Relaxed structures from a DFT study of N on O's site in amorphous InGaZnO4 of low density (5.24 g/cm³)

They can include metastable forms and reference structures, such as a clean host or a free molecule. Learned potentials proposed many of the starting structures, and made any amorphous part.

A periodic cell (Ga24In24NO95Zn24, charge -1), relaxed in HSE06:
168
Lattice="13.4327 0 0 0 13.4327 0 0 0 13.4327" pbc="T T T"
O 3.063 0.311 0.051
O 3.743 6.254 0.102
O 1.71 2.825 0.297
Ga 3.427 2.079 0.537
Zn 7.328 3.877 0.474
Zn 7.206 12.415 0.478
In 5.693 6.923 0.665
In 1.472 9.93 0.886
O 13.05 5.054 0.98
In 9.699 6.356 0.992
O 9.927 8.389 0.981
O 12.8 9.63 1.045
Ga 8.456 9.392 1.288
In 4.194 12.657 1.44
O 3.221 10.751 1.534
Ga 0.945 3.918 1.562
O 7.172 8.114 1.618
O 8.292 5.16 1.686
In 13.021 7.218 1.676
Zn 2.938 6.6 1.819
O 4.274 1.411 2.009
O 7.022 2.814 2.114
O 6.451 13.124 2.143
O 1.497 7.871 2.22
Zn 11.696 4.197 2.497
O 2.165 4.893 2.493
O 11.208 6.122 2.582
O 4.682 7.359 2.611
Ga 5.983 1.489 2.665
O 13.231 3.027 2.716
O 8.424 10.576 2.664
Ga 12.513 10.126 2.789
O 5.565 10.345 2.851
Ga 6.04 8.579 2.978
O 0.847 10.629 3.095
O 10.193 3.261 3.156
Ga 3.785 10.567 3.284
In 8.189 4 3.392
O 12.4 8.338 3.441
O 3.481 12.422 3.508
O 11.253 11.103 3.606
In 6.93 11.722 3.629
Zn 1.372 8.829 3.902
O 0.05 0.149 3.991
Ga 10.982 7.288 4.047
O 9.33 8.035 4.025
Zn 1.473 12.25 4.069
Ga 0.058 1.962 4.225
Zn 1.798 4.483 4.284
In 9.577 10.113 4.393
O 5.888 1.224 4.469
O 3.332 9.303 4.51
Ga 10.315 2.225 4.65
O 7.171 5.246 4.629
Zn 11.9 12.651 4.605
O 6.356 8.272 4.746
O 1.617 2.671 4.822
O 10.34 0.388 4.958
Zn 7.87 7.015 4.975
Zn 4.374 13.343 5
O 8.526 2.622 5.056
In 4.454 7.573 5.122
O 8.341 11.606 5.204
O 12.032 2.583 5.317
O 5.663 11.912 5.321
O 4.228 5.564 5.353
O 1.177 5.655 5.677
O 0.93 8.811 5.724
Ga 7.046 1.829 5.757
O 11.4 6.843 5.777
O 2.053 11.705 5.864
Zn 6.005 4.896 6.094
In 13.352 7.175 6.246
O 10.278 9.631 6.29
O 12.327 11.872 6.4
O 3.657 0.737 6.543
Ga 7.044 12.014 6.479
Ga 9.557 0.223 6.596
Zn 1.983 2.038 6.617
In 2.585 9.821 6.632
O 7.704 0.375 6.726
O 6.042 2.929 6.844
In 2.856 5.28 6.85
O 8.421 6.863 6.778
Zn 10.04 7.809 6.989
O 3.579 7.976 7.022
O 0.433 0.997 7.074
In 0.689 12.343 7.249
Ga 11.054 10.93 7.263
O 10.114 1.826 7.443
In 12.318 2.307 7.389
Ga 4.471 2.158 7.508
N 3.048 3.351 7.598
O 5.911 5.621 7.939
O 10.011 12.375 7.858
O 7.051 11.346 8.115
O 1.101 10.224 8.225
O 3.905 10.993 8.189
Zn 3.62 12.964 8.156
O 13.151 7.515 8.314
O 12.948 3.963 8.533
In 7.448 7.013 8.555
O 2.348 5.905 8.769
O 11.524 9.97 8.779
Zn 6.329 4.068 8.944
O 4.568 1.045 8.994
Ga 9.161 2.185 8.978
In 4.084 7.432 9.041
O 9.466 7.987 8.963
O 5.96 8.365 8.963
Ga 13.212 9.222 9.005
Zn 5.66 10.265 8.974
O 1.751 12.755 9.008
Zn 8.373 12.139 9.165
O 12.174 1.567 9.407
Zn 2.93 4.073 9.424
In 0.263 5.795 9.364
O 7.526 2.721 9.584
Zn 10.943 13.415 9.6
Zn 0.321 0.411 9.834
In 2.497 10.764 9.787
O 9.05 0.475 9.884
Ga 10.111 9.428 9.894
O 10.099 3.28 10.088
Ga 11.918 3.45 10.068
O 12.412 12.38 10.126
O 4.841 3.9 10.196
O 8.201 5.775 10.154
O 11.741 5.475 10.294
O 3.248 8.942 10.328
O 9.209 10.934 10.425
In 10.027 6.583 10.674
In 4.377 1.976 10.839
O 2.391 2.817 10.797
O 0.114 9.508 10.79
O 6.001 11.026 10.768
O 4.113 6.561 10.92
Zn 8.489 4.109 11.04
O 3.255 12.169 11.214
O 0.774 6.098 11.318
O 10.574 8.47 11.357
O 5.787 0.591 11.51
In 7.782 1.173 11.476
Ga 5.065 12.339 11.583
O 0.798 0.721 11.71
O 12.883 3.399 11.694
In 12.7 11.212 11.738
Zn 0.642 7.931 11.874
Ga 1.032 2.533 11.966
Ga 3.619 7.989 12.019
In 4.592 4.924 12.078
Ga 9.263 11.374 12.216
Ga 1.956 12.895 12.339
O 8.094 2.904 12.439
In 12.457 5.418 12.37
Zn 6.197 10.001 12.394
O 10.293 5.612 12.614
O 8.497 13.003 12.64
O 4.476 2.928 12.786
O 5.21 8.509 12.823
O 10.949 10.973 12.756
O 2.115 8.585 12.892
O 0.924 11.52 12.914
O 6.389 5.33 13.031
O 12.553 7.418 13.126
Zn 11.287 8.985 13.142
O 7.982 10.424 13.242
O 5.427 11.855 13.345
